Relaxed point defects in As2Se3 (P21/c)

Each is one defect in a periodic cell, named by the atoms that it adds and removes. Nearby atoms may have rearranged, and its site needn't be the most stable one. Unless it was free, the lattice is the bulk crystal's, which may come from another functional.

One interstitial H atom (As24HSe36, charge +1), loosely relaxed in r2SCAN+rVV10:
61
Lattice="0 10.0007 0 0.1046 0 12.0851 12.9803 0 0.0072" pbc="T T T"
As 3.852 6.698 0.139
As 8.109 6.757 0.147
As 12.498 6.744 0.165
Se 0.249 8.81 1.159
Se 4.396 8.795 1.18
Se 8.759 8.828 1.159
Se 1.916 1.997 1.433
Se 6.266 1.99 1.456
Se 10.591 2.011 1.466
Se 2.337 5.867 1.884
Se 6.6 5.945 1.882
Se 10.948 5.964 1.875
As 1.916 8.077 2.737
As 6.012 8.071 2.863
As 10.305 8.079 2.851
As 0.489 2.98 3.129
As 4.858 3.017 3.161
As 9.179 3.043 3.172
Se 4.222 0.923 4.203
Se 8.593 0.934 4.191
Se 12.896 0.899 4.206
Se 4.615 7.038 4.582
Se 8.917 7.061 4.582
Se 0.301 7.236 4.595
Se 2.107 3.817 4.747
Se 6.403 3.814 4.84
Se 10.738 3.836 4.847
H 0.863 5.839 4.772
As 2.715 1.81 5.914
As 7.076 1.779 5.903
As 11.391 1.796 5.91
As 6.016 8.251 6.194
As 10.298 8.279 6.204
As 1.893 8.333 6.344
Se 2.4 6.157 7.208
Se 6.678 6.185 7.208
Se 11.033 6.229 7.214
Se 4.134 3.001 7.506
Se 8.478 3.003 7.5
Se 12.805 3.012 7.501
Se 4.461 9.047 7.923
Se 8.807 9.091 7.93
Se 0.274 9.098 7.96
As 3.971 6.888 8.913
As 8.224 6.953 8.904
As 12.605 6.956 8.904
As 2.726 1.983 9.23
As 7.088 1.973 9.221
As 11.395 1.983 9.215
Se 2.142 4.095 10.23
Se 6.489 4.08 10.23
Se 10.829 4.095 10.231
Se 2.541 7.896 10.621
Se 6.806 7.971 10.614
Se 11.211 7.962 10.638
Se 4.297 1.188 10.889
Se 8.661 1.197 10.887
Se 12.951 1.185 10.889
As 0.609 3.235 11.924
As 4.975 3.225 11.942
As 9.31 3.245 11.942

One interstitial H atom (As24HSe36, charge -1), loosely relaxed in r2SCAN+rVV10:
61
Lattice="0 10.0007 0 0.1046 0 12.0851 12.9803 0 0.0072" pbc="T T T"
As 3.762 6.9 0.086
As 8.081 6.85 0.136
As 12.384 6.82 0.152
Se 0.018 8.866 1.222
Se 4.397 8.932 1.184
Se 8.73 8.881 1.227
Se 10.677 2.094 1.449
Se 2.046 2.243 1.393
Se 6.243 2.142 1.473
Se 2.279 6.001 1.78
Se 6.535 5.999 1.829
Se 10.829 5.956 1.832
H 0.347 4.46 2.565
As 5.946 8.105 2.849
As 1.584 8.049 2.868
As 10.283 8.05 2.898
As 0.44 3.004 3.141
As 4.827 3.117 3.203
As 9.343 3.075 3.238
Se 4.197 0.97 4.115
Se 8.673 0.957 4.196
Se 0.241 6.899 4.553
Se 8.892 7 4.603
Se 4.55 7.061 4.561
Se 0.199 0.479 4.708
Se 11.041 3.697 4.83
Se 1.963 3.836 4.836
Se 6.444 3.836 4.856
As 2.627 1.752 5.83
As 7.117 1.786 5.885
As 11.554 1.6 5.998
As 1.537 8.243 6.144
As 10.355 8.184 6.195
As 5.942 8.291 6.164
Se 2.259 6.172 7.248
Se 6.599 6.246 7.23
Se 10.939 6.116 7.26
Se 4.206 3.026 7.411
Se 8.518 2.998 7.49
Se 12.86 2.976 7.579
Se 4.403 9.144 7.838
Se 13.011 9.014 7.895
Se 8.84 9.102 7.883
As 12.519 6.898 8.932
As 3.81 7.023 8.863
As 8.184 7.01 8.888
As 2.834 2.048 9.136
As 7.078 2.049 9.22
As 11.442 2.003 9.288
Se 2.25 4.171 10.13
Se 10.779 4.129 10.239
Se 6.554 4.176 10.226
Se 11.109 8.007 10.61
Se 2.422 8.078 10.584
Se 6.806 8.072 10.602
Se 4.386 1.281 10.846
Se 8.62 1.242 10.925
Se 13.031 1.299 10.956
As 4.966 3.337 11.912
As 0.752 3.392 11.888
As 9.292 3.289 11.969

One interstitial H atom (As24HSe36, atomic moments summing to 0.6 μB), loosely relaxed in r2SCAN+rVV10:
61
Lattice="0 10.0007 0 0.1046 0 12.0851 12.9803 0 0.0072" pbc="T T T"
As 8.08 6.826 0.134
As 12.401 6.803 0.136
As 3.774 6.875 0.109
Se 0.054 8.845 1.197
Se 4.412 8.917 1.179
Se 8.743 8.864 1.199
Se 1.967 2.129 1.419
Se 6.275 2.107 1.466
Se 10.65 2.053 1.461
Se 10.857 5.941 1.831
Se 2.28 5.977 1.811
Se 6.547 5.989 1.838
H 0.241 4.338 2.594
As 1.641 8.06 2.847
As 5.967 8.102 2.846
As 10.297 8.048 2.87
As 0.543 2.97 3.213
As 4.869 3.109 3.186
As 9.295 3.074 3.208
Se 4.24 0.988 4.164
Se 8.647 0.973 4.205
Se 12.895 0.598 4.46
Se 0.261 6.983 4.556
Se 8.892 7.016 4.58
Se 4.57 7.072 4.562
Se 10.984 3.75 4.81
Se 2.037 3.88 4.844
Se 6.441 3.859 4.859
As 2.71 1.806 5.877
As 7.107 1.809 5.901
As 11.439 1.686 5.983
As 10.319 8.217 6.175
As 1.621 8.257 6.158
As 5.974 8.291 6.162
Se 2.307 6.215 7.228
Se 6.61 6.244 7.227
Se 10.946 6.163 7.234
Se 4.151 3.03 7.467
Se 8.508 3.028 7.502
Se 12.842 2.967 7.553
Se 0.104 9.065 7.884
Se 4.448 9.148 7.859
Se 8.814 9.104 7.879
As 3.862 7.038 8.882
As 8.185 7.011 8.896
As 12.514 6.951 8.901
As 2.779 2.026 9.211
As 7.106 2.03 9.233
As 11.423 1.986 9.261
Se 10.824 4.117 10.236
Se 2.186 4.15 10.19
Se 6.541 4.155 10.226
Se 11.119 8.009 10.608
Se 2.453 8.066 10.596
Se 6.799 8.058 10.611
Se 8.653 1.224 10.915
Se 13.002 1.241 10.931
Se 4.359 1.267 10.886
As 0.665 3.324 11.907
As 4.995 3.325 11.927
As 9.323 3.276 11.956

One interstitial Ag atom (AgAs24Se36, charge +1), relaxed in r2SCAN+rVV10:
61
Lattice="0 10.0007 0 0.1046 0 12.0851 12.9803 0 0.0072" pbc="T T T"
Ag 2.165 9.99 0.035
As 3.853 6.623 0.236
As 8.125 6.721 0.192
As 12.45 6.767 0.201
Se 4.521 8.73 1.181
Se 8.744 8.797 1.207
Se 0.104 8.819 1.318
Se 6.231 2.006 1.463
Se 10.603 2.049 1.472
Se 1.929 2.281 1.473
Se 6.629 5.887 1.937
Se 10.953 5.954 1.936
Se 2.284 5.91 1.955
As 6.064 8.008 2.937
As 10.29 8.067 2.917
As 1.742 8.028 2.97
As 4.846 3.045 3.194
As 9.171 3.045 3.18
As 0.422 3.13 3.244
Se 4.215 0.92 4.151
Se 8.599 0.914 4.169
Se 12.909 0.951 4.163
Se 4.623 7.023 4.635
Se 8.92 7.032 4.636
Se 0.304 7.063 4.662
Se 2.045 3.84 4.88
Se 6.414 3.786 4.876
Se 10.716 3.819 4.876
As 7.087 1.727 5.894
As 2.703 1.757 5.864
As 11.39 1.753 5.894
As 6.031 8.241 6.244
As 10.318 8.26 6.245
As 1.732 8.258 6.275
Se 2.401 6.171 7.243
Se 11.014 6.2 7.249
Se 6.684 6.163 7.25
Se 4.135 2.955 7.471
Se 8.491 2.954 7.499
Se 12.79 2.984 7.499
Se 0.215 9.08 7.987
Se 4.522 9.058 7.979
Se 8.807 9.061 7.973
As 4.024 6.876 8.882
As 8.242 6.919 8.944
As 12.567 6.948 8.94
As 7.117 1.926 9.219
As 2.694 1.987 9.159
As 11.357 1.984 9.194
Se 6.48 4.041 10.21
Se 2.142 4.101 10.177
Se 10.778 4.098 10.202
Se 2.513 7.728 10.651
Se 6.819 7.914 10.661
Se 11.173 7.978 10.67
Se 4.321 1.189 10.814
Se 8.668 1.177 10.917
Se 12.909 1.266 10.943
As 4.967 3.234 11.937
As 9.292 3.243 11.945
As 0.575 3.375 11.891

One interstitial Ag atom (AgAs24Se36, charge +3), loosely relaxed in r2SCAN+rVV10:
61
Lattice="0 10.0007 0 0.1046 0 12.0851 12.9803 0 0.0072" pbc="T T T"
As 12.502 6.817 0.147
As 3.946 6.623 0.246
As 8.16 6.71 0.183
Se 4.596 8.742 1.176
Se 8.733 8.796 1.207
Se 0.206 8.856 1.344
Se 6.196 1.975 1.445
Se 10.545 2.06 1.432
Se 1.859 2.201 1.362
Se 2.35 5.833 1.909
Se 6.655 5.853 1.908
Se 11.035 5.991 1.883
As 6.121 7.978 2.918
As 10.319 8.088 2.885
As 1.881 7.933 2.961
As 4.768 2.987 3.17
As 9.165 3.066 3.161
As 0.27 2.993 3.27
Se 4.139 0.871 4.14
Se 12.832 0.815 4.184
Se 8.604 0.945 4.156
Se 4.635 7.002 4.595
Se 8.991 7.005 4.618
Se 0.371 7.058 4.639
Se 1.931 3.788 4.824
Se 10.875 3.803 4.769
Se 6.307 3.757 4.861
As 2.609 1.705 5.831
As 7.042 1.711 5.857
As 11.343 1.727 5.907
As 6.048 8.243 6.176
As 1.805 8.268 6.243
As 10.36 8.268 6.219
Se 11.093 6.223 7.222
Se 2.489 6.19 7.251
Se 6.518 6.168 7.315
Se 4.038 2.919 7.439
Se 8.403 2.971 7.465
Se 12.757 2.974 7.484
Se 8.795 9.019 7.925
Se 0.281 9.108 7.937
Se 4.558 9.154 7.9
As 4.148 6.976 8.81
As 8.227 6.904 8.924
As 12.635 6.99 8.913
As 2.525 2.04 9.113
As 7.075 1.884 9.193
As 11.271 1.994 9.159
Se 6.361 3.978 10.201
Se 2.071 4.147 10.165
Se 10.746 4.116 10.179
Se 11.201 8 10.635
Se 4.206 1.123 10.728
Se 2.559 7.775 10.719
Se 6.852 7.912 10.654
Se 8.66 1.181 10.874
Se 12.794 1.232 10.903
As 0.477 3.345 11.826
As 4.891 3.158 11.937
As 9.237 3.262 11.904
Ag 2.258 9.99 12.079

One interstitial Ag atom (AgAs24Se36, charge -1), loosely relaxed in r2SCAN+rVV10:
61
Lattice="0 10.0007 0 0.1046 0 12.0851 12.9803 0 0.0072" pbc="T T T"
As 3.693 6.85 0.079
As 7.962 6.879 0.076
As 12.351 6.898 0.071
Se 4.332 8.882 1.181
Se 8.609 8.9 1.2
Se 12.964 8.879 1.252
Se 2.265 2.067 1.351
Se 10.639 1.944 1.482
Se 6.333 2.065 1.452
Se 10.609 6.023 1.632
Se 2.183 5.928 1.798
Se 6.482 5.956 1.791
Ag 12.543 4.825 2.814
As 5.887 8.051 2.832
As 1.554 8.016 2.871
As 10.175 8.081 2.857
As 0.815 2.703 3.167
As 4.93 3.076 3.189
As 9.316 2.932 3.263
Se 8.622 0.847 4.238
Se 4.379 0.933 4.181
Se 4.495 7.006 4.544
Se 0.156 6.946 4.55
Se 8.86 6.979 4.586
Se 0.318 0.508 4.796
Se 2.186 3.756 4.794
Se 6.539 3.83 4.836
Se 10.946 3.595 4.911
As 7.125 1.782 5.931
As 2.906 1.735 5.956
As 11.584 1.533 6.087
As 5.842 8.3 6.14
As 1.569 8.247 6.179
As 10.331 8.181 6.162
Se 6.536 6.263 7.209
Se 2.111 6.078 7.308
Se 10.906 6.123 7.254
Se 8.575 2.997 7.493
Se 4.366 3.094 7.455
Se 12.89 2.981 7.59
Se 4.223 9.087 7.754
Se 8.802 9.09 7.838
Se 13.03 9.008 7.891
As 3.703 6.898 8.866
As 12.514 6.866 8.912
As 8.105 7.029 8.867
As 7.144 2.029 9.216
As 2.924 2.154 9.158
As 11.534 2.046 9.369
Se 2.363 4.276 10.148
Se 6.644 4.149 10.246
Se 10.878 4.152 10.354
Se 6.69 8.102 10.547
Se 2.374 8.035 10.589
Se 11.103 8.077 10.556
Se 4.462 1.266 10.817
Se 8.699 1.187 10.879
Se 0.18 1.327 10.974
As 5.058 3.302 11.919
As 9.333 3.199 11.994
As 0.934 3.37 12.02

One interstitial Ag atom (AgAs24Se36, charge +2, atomic moments summing to 0.7 μB), relaxed in r2SCAN+rVV10:
61
Lattice="0 10.0007 0 0.1046 0 12.0851 12.9803 0 0.0072" pbc="T T T"
Ag 2.167 9.998 0.024
As 8.12 6.727 0.206
As 12.47 6.797 0.181
As 3.9 6.629 0.256
Se 4.551 8.738 1.203
Se 8.717 8.805 1.227
Se 0.154 8.841 1.348
Se 1.923 2.241 1.418
Se 6.235 1.99 1.462
Se 10.597 2.049 1.46
Se 2.318 5.877 1.945
Se 6.615 5.878 1.94
Se 10.991 5.988 1.921
As 10.283 8.086 2.918
As 1.805 7.982 2.988
As 6.084 8.001 2.957
As 4.838 3.019 3.194
As 9.196 3.057 3.181
As 0.369 3.031 3.252
Se 4.207 0.9 4.161
Se 8.625 0.93 4.173
Se 12.901 0.86 4.185
Se 4.614 7.019 4.64
Se 8.942 7.023 4.645
Se 0.326 7.056 4.664
Se 10.819 3.804 4.835
Se 1.999 3.797 4.854
Se 6.388 3.779 4.879
As 2.687 1.728 5.865
As 7.089 1.727 5.886
As 11.395 1.734 5.908
As 6.021 8.258 6.23
As 1.746 8.273 6.268
As 10.325 8.265 6.253
Se 2.438 6.202 7.271
Se 6.589 6.183 7.299
Se 11.034 6.212 7.253
Se 4.11 2.948 7.465
Se 8.475 2.967 7.492
Se 12.797 2.979 7.496
Se 0.227 9.102 7.973
Se 4.519 9.14 7.953
Se 8.786 9.055 7.966
As 4.069 6.966 8.873
As 12.58 6.978 8.939
As 8.217 6.925 8.953
As 2.629 2.02 9.138
As 7.13 1.905 9.216
As 11.331 1.992 9.18
Se 6.435 4.005 10.218
Se 2.115 4.123 10.183
Se 10.797 4.114 10.198
Se 2.515 7.76 10.707
Se 6.82 7.933 10.677
Se 11.178 8 10.671
Se 4.278 1.156 10.778
Se 8.697 1.184 10.905
Se 12.869 1.254 10.929
As 9.297 3.257 11.932
As 0.532 3.365 11.87
As 4.948 3.198 11.952

One interstitial N atom (As24NSe36, charge -3), loosely relaxed in r2SCAN+rVV10:
61
Lattice="0 10.0007 0 0.1046 0 12.0851 12.9803 0 0.0072" pbc="T T T"
As 8.165 6.92 0.117
As 4.027 7.009 0.093
As 12.491 5.65 0.964
Se 12.939 8.138 1.145
Se 8.785 8.941 1.238
Se 4.573 9.08 1.179
Se 2.053 2.093 1.404
Se 10.611 2.085 1.462
Se 6.232 2.258 1.451
Se 2.738 6.004 1.812
Se 6.574 6.093 1.829
Se 10.184 5.746 1.929
N 0.197 5.013 2.46
As 1.643 7.983 2.802
As 10.261 7.919 2.898
As 6.065 8.204 2.869
As 0.34 3.353 3.035
As 4.804 3.192 3.197
As 9.235 3.035 3.26
Se 4.221 1.027 4.094
Se 8.555 0.906 4.221
Se 0.126 0.586 4.452
Se 0.431 6.851 4.587
Se 4.632 7.182 4.579
Se 8.778 7.102 4.665
Se 10.851 3.66 4.917
Se 1.965 3.91 4.854
Se 6.431 3.908 4.854
As 2.557 1.786 5.728
As 11.529 1.509 5.902
As 7.049 1.838 5.898
As 10.35 8.206 6.189
As 1.597 8.283 6.189
As 6.05 8.352 6.216
Se 2.43 6.252 7.243
Se 10.862 6.14 7.264
Se 6.694 6.322 7.285
Se 4.136 2.999 7.386
Se 8.504 3.019 7.492
Se 12.815 2.825 7.566
Se 8.866 9.23 7.839
Se 13.02 8.985 7.911
Se 4.484 9.205 7.883
As 3.936 7.082 8.911
As 8.343 7.167 8.946
As 2.82 1.956 9.1
As 12.38 6.925 9.073
As 7.02 2.097 9.208
As 11.43 1.778 9.271
Se 2.154 4.032 10.111
Se 10.904 3.956 10.216
Se 6.47 4.227 10.197
Se 10.979 7.949 10.613
Se 2.483 8.001 10.633
Se 6.894 8.228 10.589
Se 4.419 1.254 10.801
Se 13.015 0.951 10.906
Se 8.549 1.249 10.906
As 0.739 3.04 11.847
As 4.881 3.342 11.872
As 9.316 3.285 11.91

One interstitial N atom (As24NSe36, charge -1), loosely relaxed in r2SCAN+rVV10:
61
Lattice="0 10.0007 0 0.1046 0 12.0851 12.9803 0 0.0072" pbc="T T T"
As 12.413 6.783 0.024
As 7.82 6.705 0.119
As 3.943 6.899 0.093
Se 0.082 8.803 1.121
Se 8.569 8.733 1.192
Se 4.163 8.875 1.406
Se 10.682 1.93 1.517
Se 2.03 2.023 1.458
Se 6.326 1.998 1.49
Se 10.87 5.911 1.733
Se 2.128 5.833 1.829
Se 6.414 5.891 1.962
As 10.312 8.05 2.716
As 1.605 7.91 2.816
As 5.862 8.029 2.924
As 4.928 3.02 3.201
As 9.325 3.042 3.207
As 0.644 3.088 3.17
Se 4.302 0.914 4.214
Se 8.734 0.925 4.217
Se 0.088 0.952 4.196
Se 0.123 7.066 4.647
Se 9.112 7.096 4.629
Se 4.515 6.988 4.658
Se 2.209 3.849 4.847
Se 10.949 3.853 4.817
Se 6.513 3.777 4.875
As 7.115 1.687 5.874
As 2.789 1.788 5.923
As 11.566 1.823 5.918
As 1.665 8.281 6.098
As 10.498 8.446 6.123
As 6.002 8.178 6.199
Se 2.288 6.247 7.21
N 11.165 7.014 7.156
Se 6.54 6.13 7.269
Se 8.512 2.803 7.537
Se 4.234 2.978 7.515
Se 12.913 3.082 7.542
Se 10.011 5.612 7.457
Se 8.802 8.993 7.862
Se 4.496 9.103 7.886
Se 0.29 9.233 7.874
As 12.357 7.111 8.594
As 8.323 6.84 8.801
As 3.906 6.978 8.859
As 2.834 1.967 9.245
As 11.523 1.994 9.245
As 7.119 1.837 9.293
Se 6.586 4.004 10.224
Se 2.274 4.097 10.235
Se 10.863 4.043 10.345
Se 11.079 8.021 10.517
Se 2.509 7.99 10.595
Se 6.353 7.877 10.845
Se 8.727 1.087 10.926
Se 0.106 1.199 10.897
Se 4.375 1.161 10.935
As 0.746 3.262 11.947
As 9.374 3.136 12.009
As 5.047 3.223 11.955

One interstitial N atom (As24NSe36, charge -2, atomic moments summing to 0.7 μB), loosely relaxed in r2SCAN+rVV10:
61
Lattice="0 10.0007 0 0.1046 0 12.0851 12.9803 0 0.0072" pbc="T T T"
As 8.168 6.858 0.116
As 3.999 6.983 0.108
As 12.615 5.831 0.827
Se 0.027 8.269 1.145
Se 8.831 8.865 1.231
Se 4.555 9.036 1.195
Se 1.921 2.117 1.427
Se 10.583 2.033 1.484
Se 6.22 2.214 1.453
Se 6.592 6.047 1.846
Se 10.427 5.688 1.948
Se 2.668 6.023 1.928
N 0.522 5.144 2.287
As 10.325 7.892 2.894
As 1.666 8.099 2.869
As 6.085 8.167 2.877
As 0.425 3.432 2.985
As 4.805 3.176 3.195
As 9.201 3.021 3.253
Se 4.19 1.029 4.108
Se 8.504 0.896 4.197
Se 0.077 0.72 4.335
Se 0.415 6.963 4.613
Se 8.824 7.045 4.626
Se 4.643 7.171 4.587
Se 1.99 3.957 4.818
Se 10.784 3.662 4.928
Se 6.401 3.89 4.874
As 2.533 1.819 5.731
As 11.491 1.524 5.876
As 7.023 1.813 5.899
As 10.355 8.191 6.182
As 1.629 8.32 6.234
As 6.066 8.332 6.23
Se 2.417 6.264 7.241
Se 10.896 6.132 7.253
Se 6.715 6.291 7.274
Se 4.067 3.003 7.418
Se 12.782 2.836 7.546
Se 8.482 2.976 7.5
Se 8.86 9.189 7.837
Se 13.029 9.012 7.926
Se 4.523 9.179 7.921
As 3.945 7.049 8.912
As 8.361 7.114 8.933
As 2.739 1.959 9.134
As 12.394 6.934 9.064
As 11.387 1.791 9.241
As 7.022 2.043 9.219
Se 2.059 4.041 10.131
Se 10.853 3.958 10.204
Se 6.47 4.176 10.203
Se 11.006 7.936 10.628
Se 2.496 7.984 10.643
Se 6.897 8.134 10.61
Se 12.959 0.955 10.901
Se 8.549 1.206 10.918
Se 4.333 1.273 10.851
As 0.603 3.06 11.825
As 9.303 3.243 11.929
As 4.898 3.351 11.891

One interstitial Zn atom (As24Se36Zn, charge +2), relaxed in r2SCAN+rVV10:
61
Lattice="0 10.0007 0 0.1046 0 12.0851 12.9803 0 0.0072" pbc="T T T"
Zn 2.174 9.993 0.026
As 3.872 6.651 0.194
As 8.111 6.728 0.185
As 12.528 6.787 0.179
Se 4.477 8.771 1.152
Se 8.731 8.796 1.209
Se 0.275 8.837 1.317
Se 6.203 1.979 1.464
Se 10.595 2.01 1.488
Se 1.973 2.146 1.459
Se 2.362 5.846 1.922
Se 6.547 5.917 1.89
Se 11.044 6.002 1.917
As 6.032 8.024 2.928
As 10.301 8.095 2.899
As 1.872 7.94 2.999
As 0.382 3.001 3.246
As 4.826 3.007 3.213
As 9.2 3.045 3.196
Se 12.897 0.841 4.201
Se 4.199 0.889 4.185
Se 8.621 0.926 4.196
Se 4.618 7.003 4.624
Se 8.953 7.021 4.605
Se 0.361 7.039 4.652
Se 1.982 3.792 4.866
Se 6.393 3.77 4.885
Se 10.818 3.793 4.853
As 2.667 1.726 5.875
As 7.085 1.722 5.909
As 11.397 1.718 5.916
As 6.033 8.25 6.217
As 10.343 8.241 6.23
As 1.78 8.256 6.257
Se 2.47 6.189 7.259
Se 6.597 6.17 7.281
Se 11.036 6.193 7.252
Se 4.091 2.943 7.477
Se 8.479 2.941 7.53
Se 12.802 2.969 7.511
Se 8.802 9.033 7.94
Se 0.241 9.081 7.947
Se 4.542 9.138 7.935
As 8.223 6.912 8.935
As 4.073 6.978 8.881
As 12.602 6.96 8.924
As 2.581 2.039 9.127
As 7.127 1.872 9.237
As 11.395 1.938 9.206
Se 6.404 3.968 10.225
Se 10.877 4.044 10.247
Se 2.09 4.134 10.203
Se 2.481 7.845 10.668
Se 6.837 7.945 10.651
Se 11.224 7.985 10.673
Se 4.175 1.145 10.81
Se 8.696 1.159 10.925
Se 12.957 1.2 10.981
As 0.579 3.322 11.925
As 4.91 3.187 11.959
As 9.32 3.222 11.954

One interstitial Zn atom (As24Se36Zn), loosely relaxed in r2SCAN+rVV10:
61
Lattice="0 10.0007 0 0.1046 0 12.0851 12.9803 0 0.0072" pbc="T T T"
As 7.984 6.805 0.107
As 3.68 6.851 0.106
As 12.451 6.895 0.083
Se 8.688 8.822 1.203
Se 4.314 8.89 1.189
Se 12.966 8.914 1.236
Se 2.174 2.225 1.319
Se 6.336 2.056 1.447
Se 10.705 1.996 1.458
Se 10.799 5.945 1.743
Se 2.154 5.957 1.816
Se 6.473 5.964 1.819
As 5.882 8.073 2.838
As 10.226 8.045 2.894
As 1.56 8.064 2.855
As 0.709 2.834 3.145
As 9.302 2.975 3.182
As 4.948 3.08 3.178
Zn 12.538 4.944 3.264
Se 4.337 0.948 4.147
Se 8.681 0.883 4.197
Se 0.101 7.039 4.542
Se 4.493 7.015 4.546
Se 8.857 6.989 4.608
Se 0.29 0.506 4.738
Se 2.134 3.795 4.789
Se 6.558 3.824 4.829
Se 10.916 3.667 4.867
As 2.839 1.753 5.903
As 7.156 1.771 5.897
As 11.617 1.54 6.017
As 10.299 8.194 6.204
As 5.842 8.269 6.153
As 1.635 8.256 6.252
Se 6.506 6.237 7.23
Se 2.15 6.084 7.29
Se 10.913 6.125 7.258
Se 4.321 3.062 7.438
Se 8.592 2.971 7.478
Se 12.909 2.962 7.551
Se 4.174 9.073 7.759
Se 0.073 9.006 7.924
Se 8.76 9.082 7.873
As 3.724 6.922 8.881
As 12.513 6.86 8.919
As 8.106 6.989 8.878
As 2.914 2.072 9.141
As 7.175 1.984 9.201
As 11.514 2.004 9.284
Se 2.322 4.193 10.13
Se 6.662 4.106 10.219
Se 10.86 4.109 10.27
Se 2.368 8.036 10.601
Se 6.716 8.043 10.589
Se 11.105 8.003 10.593
Se 4.453 1.251 10.827
Se 8.733 1.178 10.882
Se 0.147 1.294 10.921
As 5.078 3.289 11.904
As 0.813 3.382 11.89
As 9.358 3.214 11.964

One interstitial Zn atom (As24Se36Zn, charge +1, atomic moments summing to 0.5 μB), relaxed in r2SCAN+rVV10:
61
Lattice="0 10.0007 0 0.1046 0 12.0851 12.9803 0 0.0072" pbc="T T T"
As 3.717 6.727 0.13
As 7.999 6.778 0.089
As 12.541 6.867 0.073
Se 4.362 8.783 1.176
Se 8.713 8.804 1.153
Se 0.112 8.867 1.214
Se 6.344 1.982 1.44
Se 2.012 2.105 1.404
Se 10.649 2.055 1.473
Se 10.821 5.936 1.715
Se 6.539 5.89 1.827
Se 2.195 5.874 1.875
As 5.947 8.009 2.825
As 10.27 8.062 2.835
As 1.657 8 2.883
As 9.123 2.991 3.115
As 4.935 3.009 3.16
As 0.792 3.029 3.264
Zn 12.275 5.046 3.52
Se 4.359 0.873 4.179
Se 8.645 0.89 4.169
Se 12.975 0.927 4.257
Se 4.549 6.96 4.54
Se 0.155 7.086 4.568
Se 8.901 7.057 4.584
Se 6.494 3.789 4.843
Se 2.318 3.835 4.868
Se 10.614 3.848 4.914
As 2.893 1.692 5.925
As 7.107 1.726 5.893
As 11.496 1.78 5.931
As 5.884 8.241 6.13
As 10.313 8.281 6.192
As 1.934 8.311 6.342
Se 6.539 6.212 7.223
Se 10.989 6.242 7.242
Se 2.24 6.096 7.288
Se 4.288 2.948 7.508
Se 8.501 2.946 7.503
Se 12.89 3.025 7.491
Se 4.16 9.056 7.706
Se 0.273 9.137 7.912
Se 8.753 9.1 7.875
As 3.807 6.808 8.946
As 8.134 6.986 8.865
As 12.613 6.996 8.872
As 7.16 1.897 9.242
As 2.817 2.007 9.208
As 11.475 2.027 9.231
Se 6.563 4.031 10.199
Se 2.261 4.149 10.193
Se 10.873 4.145 10.212
Se 2.431 7.942 10.621
Se 6.724 8.013 10.575
Se 11.198 8.029 10.596
Se 4.322 1.19 10.917
Se 8.785 1.175 10.882
Se 13.03 1.245 10.907
As 5.056 3.233 11.931
As 0.701 3.317 11.908
As 9.36 3.253 11.907

One interstitial P atom (As24PSe36, charge -3), loosely relaxed in r2SCAN+rVV10:
61
Lattice="0 10.0007 0 0.1046 0 12.0851 12.9803 0 0.0072" pbc="T T T"
As 8.285 6.738 0.188
As 0.136 6.287 0.294
Se 12.925 8.529 1.186
Se 8.984 8.77 1.23
Se 4.641 8.944 1.243
Se 1.882 1.709 1.484
Se 10.503 2.024 1.485
Se 6.26 2.253 1.481
P 3.287 7.144 1.796
Se 1.377 5.11 1.942
Se 10.586 5.555 1.886
Se 6.666 5.99 1.856
As 6.274 8.171 2.845
As 1.669 8.543 2.83
As 10.39 7.659 2.911
As 0.429 2.812 3.175
As 4.825 3.177 3.215
As 9.252 3.219 3.213
Se 4.314 1.024 4.19
Se 8.569 1.045 4.246
Se 12.84 0.673 4.407
Se 0.673 7.039 4.481
Se 4.773 7.234 4.538
Se 8.792 6.956 4.659
Se 10.931 3.812 4.833
Se 1.958 3.755 4.851
Se 6.378 3.964 4.897
As 2.747 1.751 5.902
As 7.05 1.883 5.917
As 11.344 1.733 5.974
As 10.317 8.208 6.11
As 6.261 8.323 6.164
As 1.756 8.38 6.178
Se 10.993 6.189 7.182
Se 2.569 6.378 7.232
Se 6.68 6.315 7.355
Se 4.074 3.03 7.519
Se 8.468 3.096 7.532
Se 12.796 2.904 7.581
Se 0.068 9.137 7.742
Se 8.874 9.207 7.815
Se 4.719 9.368 7.773
As 12.467 7.085 8.93
As 4.045 7.355 8.911
As 8.418 7.144 8.974
As 2.823 1.777 9.213
As 7.026 2.09 9.232
As 11.354 1.885 9.27
Se 2.098 3.833 10.208
Se 6.448 4.225 10.227
Se 10.884 4.044 10.27
Se 2.509 8.525 10.357
Se 11.025 8.009 10.503
Se 6.963 8.046 10.681
Se 12.851 0.937 10.886
Se 4.436 1.225 10.938
Se 8.547 1.256 10.923
As 2.662 6.577 11.76
As 9.299 3.307 11.943
As 4.905 3.372 11.92
As 0.63 2.972 11.967

One interstitial P atom (As24PSe36, charge -1), loosely relaxed in r2SCAN+rVV10:
61
Lattice="0 10.0007 0 0.1046 0 12.0851 12.9803 0 0.0072" pbc="T T T"
As 8.193 6.956 0.079
As 12.525 6.598 0.262
Se 0.034 8.736 1.223
Se 8.766 8.961 1.235
Se 4.303 8.874 1.285
Se 1.857 1.942 1.494
Se 6.297 2.007 1.493
Se 10.558 2.154 1.488
Se 3.214 5.329 1.468
Se 6.639 6.049 1.765
Se 10.774 5.909 1.869
P 1.105 5.66 2.004
As 5.976 8.099 2.857
As 10.333 8.065 2.853
As 1.413 7.74 2.986
As 0.451 3.034 3.189
As 4.834 2.956 3.206
As 9.193 3.141 3.249
Se 4.239 0.856 4.23
Se 8.595 1.001 4.204
Se 12.889 0.847 4.29
Se 4.635 6.992 4.573
Se 8.894 7.092 4.575
Se 2.06 3.81 4.821
Se 12.936 7.075 4.816
Se 6.348 3.829 4.886
Se 10.808 3.852 4.904
As 2.666 1.746 5.883
As 7.074 1.801 5.929
As 11.39 1.76 5.946
As 5.999 8.223 6.179
As 1.502 8.296 6.235
As 10.311 8.319 6.173
Se 2.159 6.201 7.225
Se 6.749 6.227 7.266
Se 10.853 6.291 7.323
Se 4.087 2.935 7.491
Se 8.469 3.047 7.512
Se 12.789 2.994 7.561
Se 4.41 9.052 7.83
Se 8.756 9.244 7.814
Se 0.094 9.2 7.979
As 3.818 6.914 8.798
As 8.315 7.151 8.9
As 12.379 7.141 9.048
As 2.75 1.835 9.212
As 7.079 2.011 9.227
As 11.332 2.007 9.256
Se 2.234 3.95 10.24
Se 6.404 4.082 10.239
Se 10.793 4.158 10.241
Se 2.487 7.841 10.624
Se 6.89 8.202 10.589
Se 11.017 8.23 10.63
Se 4.368 0.998 10.807
Se 12.861 1.191 10.948
Se 8.629 1.274 10.935
As 4.91 3.057 11.906
As 0.671 3.213 11.942
As 9.253 3.353 11.948
As 4.268 6.923 12.001
